Relaxed structures: R-3m KSmS2(10-14) on P42/mnm MgF2(100)

3 cells of KSmS2(10-14) on 8 of MgF2(100), with [3-2-1-1] along [02-1]; the film is strained by +4.6% and −1.1% in the plane and −0.4% along its normal. The learned potential PET-MAD placed the film on the substrate, for up to three pairs of terminations. DFT then relaxed up to 6 Å on each side of the interface, with the rest of the substrate held and the rest of the film rigid, and the same atoms of each slab alone.

The interface (128 F, 21 K, 64 Mg, 42 S and 21 Sm atoms), relaxed in r2SCAN+rVV10:
276
Lattice="3.0267 9.1727 0 -12.1067 0 0 0 0 51.84" pbc="T T F"
F -9.081 1.638 6.793
F -6.054 1.638 6.793
F -3.028 1.638 6.793
F -0.001 1.638 6.793
F -9.081 6.224 6.793
F -6.054 6.224 6.793
F -3.028 6.224 6.793
F -0.001 6.224 6.793
Mg -10.594 2.237 7.776
Mg -7.567 2.237 7.776
Mg -4.541 2.237 7.776
Mg -1.514 2.237 7.776
Mg -7.567 6.823 7.776
Mg -4.541 6.823 7.776
Mg -1.514 6.823 7.776
Mg 1.513 6.823 7.776
F -9.08 3.308 8.623
F -6.054 3.308 8.623
F -3.027 3.308 8.623
F 0 3.308 8.623
F -9.08 7.894 8.623
F -6.054 7.894 8.623
F -3.027 7.894 8.623
F 0 7.894 8.623
F -10.594 0.953 9.235
F -7.567 0.953 9.235
F -4.541 0.953 9.235
F -1.514 0.953 9.235
F -7.567 5.539 9.235
F -4.541 5.539 9.235
F -1.514 5.539 9.235
F 1.513 5.539 9.235
Mg -9.081 0.003 10.113
Mg -6.054 0.003 10.113
Mg -3.027 0.003 10.113
Mg -0.001 0.003 10.113
Mg -9.081 4.589 10.113
Mg -6.054 4.589 10.113
Mg -3.027 4.589 10.113
Mg -0.001 4.589 10.113
F -10.594 3.659 11.002
F -7.567 3.659 11.002
F -4.54 3.659 11.002
F -1.514 3.659 11.002
F -7.567 8.246 11.002
F -4.54 8.246 11.002
F -1.514 8.246 11.002
F 1.513 8.246 11.002
F -9.08 1.375 11.523
F -6.053 1.375 11.523
F -3.027 1.375 11.523
F 0 1.375 11.523
F -9.08 5.961 11.523
F -6.053 5.961 11.523
F -3.027 5.961 11.523
F 0 5.961 11.523
Mg -10.593 2.293 12.423
Mg -7.567 2.293 12.423
Mg -4.54 2.293 12.423
Mg -1.513 2.293 12.423
Mg -7.567 6.88 12.423
Mg -4.54 6.88 12.423
Mg -1.513 6.88 12.423
Mg 1.513 6.88 12.423
F -9.08 3.198 13.328
F -6.053 3.198 13.328
F -3.027 3.198 13.328
F 0 3.198 13.328
F -9.08 7.784 13.328
F -6.053 7.784 13.328
F -3.027 7.784 13.328
F 0 7.784 13.328
F -10.593 0.905 13.811
F -7.567 0.905 13.811
F -4.54 0.905 13.811
F -1.513 0.905 13.811
F -7.567 5.491 13.811
F -4.54 5.491 13.811
F -1.513 5.491 13.811
F 1.513 5.491 13.811
Mg -9.08 0 14.716
Mg -6.053 0 14.716
Mg -3.027 0 14.716
Mg 0 0 14.716
Mg -9.08 4.586 14.716
Mg -6.053 4.586 14.716
Mg -3.027 4.586 14.716
Mg 0 4.586 14.716
F -10.593 3.682 15.621
F -7.567 3.682 15.621
F -4.54 3.682 15.621
F -1.513 3.682 15.621
F -7.567 8.268 15.621
F -4.54 8.268 15.621
F -1.513 8.268 15.621
F 1.513 8.268 15.621
F -9.08 1.388 16.105
F -6.053 1.388 16.105
F -3.027 1.388 16.105
F 0 1.388 16.105
F -9.08 5.975 16.105
F -6.053 5.975 16.105
F -3.027 5.975 16.105
F 0 5.975 16.105
Mg -10.593 2.293 17.01
Mg -7.567 2.293 17.01
Mg -4.54 2.293 17.01
Mg -1.513 2.293 17.01
Mg -7.567 6.88 17.01
Mg -4.54 6.88 17.01
Mg -1.513 6.88 17.01
Mg 1.513 6.88 17.01
F -9.08 3.198 17.914
F -6.053 3.198 17.914
F -3.027 3.198 17.914
F 0 3.198 17.914
F -9.08 7.784 17.914
F -6.053 7.784 17.914
F -3.027 7.784 17.914
F 0 7.784 17.914
F -10.593 0.905 18.398
F -7.567 0.905 18.398
F -4.54 0.905 18.398
F -1.513 0.905 18.398
F -7.567 5.491 18.398
F -4.54 5.491 18.398
F -1.513 5.491 18.398
F 1.513 5.491 18.398
Mg -9.08 0 19.303
Mg -6.053 0 19.303
Mg -3.027 0 19.303
Mg 0 0 19.303
Mg -9.08 4.586 19.303
Mg -6.053 4.586 19.303
Mg -3.027 4.586 19.303
Mg 0 4.586 19.303
F -7.565 3.645 20.217
F -4.535 3.676 20.241
F -1.51 3.666 20.24
F -7.564 8.275 20.203
F -4.533 8.267 20.161
F -1.512 8.252 20.17
F 1.508 8.254 20.151
F -10.596 3.663 20.264
F -9.067 5.976 20.691
F -6.056 5.993 20.688
F -3.05 5.972 20.666
F 0.025 5.966 20.661
F -9.09 1.357 20.752
F -6.024 1.351 20.767
F -3.022 1.364 20.78
F -0.004 1.368 20.768
Mg -4.548 6.904 21.544
Mg -1.51 6.864 21.532
Mg 1.526 6.879 21.537
Mg -7.568 2.261 21.647
Mg -10.599 2.233 21.705
Mg -4.522 2.317 21.676
Mg -1.5 2.29 21.692
Mg -7.557 6.961 21.659
F -3.025 7.807 22.408
F 0.014 7.804 22.383
F -9.166 7.884 22.398
F -5.956 7.895 22.444
F -6.064 3.211 22.549
F -9.088 3.17 22.587
F -2.994 3.247 22.598
F 0.014 3.201 22.653
F -7.564 5.42 22.826
F -1.498 5.417 22.808
F -7.548 0.962 23.129
F 1.52 5.626 23.111
F -4.551 5.67 23.093
F -10.604 0.885 23.199
F -4.504 1.024 23.18
F -1.498 0.977 23.18
Mg -2.987 9.079 23.844
Mg -9.059 4.611 23.871
Mg -6.045 4.622 23.894
Mg -3.05 4.71 23.942
Mg 0.026 9.03 23.856
Mg 0.008 4.671 23.955
Mg -8.995 8.937 24.076
Mg -6.154 8.977 24.13
F -7.581 7.601 24.326
F -1.494 8.125 24.576
F -4.532 3.797 24.768
F -10.565 3.858 24.92
F 1.481 8.368 24.909
F -7.565 4.436 25.037
F -4.437 8.626 25.037
F -1.518 5.081 25.12
S -10.388 0.309 26.473
K -7.595 5.996 27.147
S -4.358 6.14 27.106
S -1.283 3.023 27.229
K -4.573 2.896 27.252
Sm -10.647 2.991 27.28
S 1.259 5.819 27.447
Sm -1.609 5.887 27.397
Sm -4.541 8.932 27.418
K 1.472 9.024 27.388
S -7.776 2.579 27.511
S -1.776 8.812 27.52
S -10.596 2.911 30.056
S -1.527 5.955 30.134
S -4.598 8.987 30.145
Sm -7.757 2.717 30.243
K -7.793 8.84 30.24
K -1.71 2.707 30.283
K -4.748 5.729 30.251
Sm 1.325 5.766 30.255
Sm -1.711 8.829 30.29
S -4.923 2.49 30.442
S -7.952 5.583 30.405
S 1.128 8.615 30.448
S -7.722 2.689 33.069
S 1.358 5.746 33.069
S -1.668 8.804 33.069
K -10.978 2.538 33.237
Sm -4.927 2.54 33.238
Sm -7.954 5.597 33.238
K -1.898 5.596 33.237
K -4.925 8.653 33.237
Sm 1.126 8.655 33.238
S -2.129 2.388 33.406
S -5.156 5.445 33.406
S -8.183 8.503 33.406
S -4.854 2.528 36.041
S -7.881 5.585 36.041
S 1.199 8.643 36.041
K -8.11 2.377 36.21
Sm -2.059 2.379 36.21
Sm -5.086 5.437 36.21
K 0.97 5.435 36.21
Sm -8.113 8.494 36.21
K -2.057 8.492 36.21
S -11.368 2.227 36.379
S -2.288 5.285 36.379
S -5.315 8.342 36.379
S -1.986 2.367 39.014
S -5.013 5.425 39.014
S -8.04 8.482 39.014
Sm -11.298 2.218 39.183
K -5.243 2.217 39.183
K -8.27 5.274 39.183
Sm -2.218 5.276 39.183
Sm -5.245 8.334 39.183
K 0.81 8.332 39.183
S -8.501 2.067 39.352
S 0.579 5.124 39.352
S -2.447 8.182 39.352
S -11.302 2.251 41.914
S -2.222 5.308 41.914
S -5.249 8.366 41.914
Sm -8.511 2.008 42.098
K -2.409 2.041 42.105
K -5.436 5.099 42.105
Sm 0.569 5.065 42.098
Sm -2.458 8.123 42.098
K -8.462 8.156 42.105
S -5.675 1.8 42.187
S -8.701 4.858 42.187
S 0.379 7.915 42.187
Sm -5.584 1.901 44.798
S -8.429 2.087 44.816
Sm -8.61 4.959 44.798
S 0.65 5.144 44.816
Sm 0.47 8.016 44.798
S -2.376 8.202 44.816
K 0.409 1.833 45.135
K -2.617 4.891 45.135
K -5.644 7.949 45.135
S -2.885 1.547 45.166
S -5.911 4.604 45.166
S -8.938 7.662 45.166

The strained slab of R-3m KSmS2(10-14) alone (21 K, 42 S and 21 Sm atoms), relaxed in r2SCAN+rVV10:
84
Lattice="3.0267 9.1727 0 -12.1067 0 0 0 0 32" pbc="T T F"
S -10.4 0.011 6.964
K -4.565 2.825 6.968
S -1.319 3.069 6.965
K -7.592 5.884 6.965
S -4.346 6.126 6.965
K 1.488 8.942 6.965
S -7.808 2.594 7.262
Sm -10.686 2.76 7.294
S 1.272 5.652 7.261
Sm -1.606 5.818 7.294
S -1.755 8.709 7.262
Sm -4.633 8.875 7.294
Sm -7.719 2.688 10.04
S -10.591 2.862 9.961
Sm 1.361 5.746 10.04
S -1.511 5.919 9.961
Sm -1.666 8.803 10.04
S -4.538 8.977 9.961
K -1.716 2.648 10.067
K -4.743 5.707 10.067
K -7.769 8.763 10.066
S -4.903 2.464 10.213
S -7.93 5.521 10.213
S 1.15 8.579 10.213
S -7.721 2.631 12.858
S 1.358 5.689 12.858
S -1.668 8.746 12.858
K -10.978 2.481 13.027
Sm -4.927 2.482 13.027
Sm -7.954 5.54 13.027
K -1.898 5.538 13.027
K -4.925 8.596 13.027
Sm 1.126 8.598 13.027
S -2.129 2.331 13.196
S -5.156 5.388 13.196
S -8.183 8.446 13.196
S -4.854 2.471 15.831
S -7.881 5.528 15.831
S 1.199 8.586 15.831
K -8.11 2.32 16
Sm -2.059 2.322 16
Sm -5.086 5.379 16
K 0.97 5.378 16
Sm -8.113 8.437 16
K -2.057 8.435 16
S -11.368 2.17 16.169
S -2.288 5.228 16.169
S -5.315 8.285 16.169
S -1.986 2.31 18.804
S -5.013 5.368 18.804
S -8.04 8.425 18.804
Sm -11.298 2.161 18.973
K -5.243 2.159 18.973
K -8.269 5.217 18.973
Sm -2.218 5.219 18.973
Sm -5.245 8.276 18.973
K 0.811 8.275 18.973
S -8.501 2.009 19.141
S 0.579 5.067 19.141
S -2.447 8.124 19.141
S -11.302 2.194 21.704
S -2.222 5.251 21.704
S -5.249 8.309 21.704
Sm -8.511 1.95 21.888
K -2.409 1.984 21.895
K -5.436 5.041 21.895
Sm 0.569 5.008 21.888
K -8.462 8.099 21.895
Sm -2.458 8.066 21.888
S -5.675 1.743 21.976
S -8.701 4.801 21.976
S 0.379 7.858 21.976
Sm -5.583 1.844 24.588
S -8.429 2.03 24.606
Sm -8.61 4.902 24.588
S 0.651 5.087 24.606
Sm 0.47 7.959 24.588
S -2.376 8.145 24.606
K 0.409 1.776 24.925
K -2.617 4.834 24.925
K -5.644 7.891 24.925
S -2.884 1.489 24.955
S -5.911 4.547 24.955
S -8.938 7.604 24.955
